Relaxed surfaces of GaPNa (P-3m1)

Miller indices refer to the conventional cell with roughly a = 4.0 Å, c = 9.2 Å. A slab's termination, or an adsorbate's site, needn't be the most stable one. Unless it was free, the lattice is the bulk crystal's, which may come from another functional.

A (0001) slab (2 Ga, 2 Na and 2 P atoms), relaxed in r2SCAN:
6
Lattice="3.8611 0 0 -1.9305 3.3438 0 0 0 22.5541" pbc="T T F"
Na 0 2.229 7.5
P 1.931 1.115 9.13
Ga 0 0 10.052
Ga 0 0 12.502
P 0 2.229 13.424
Na 1.931 1.115 15.054
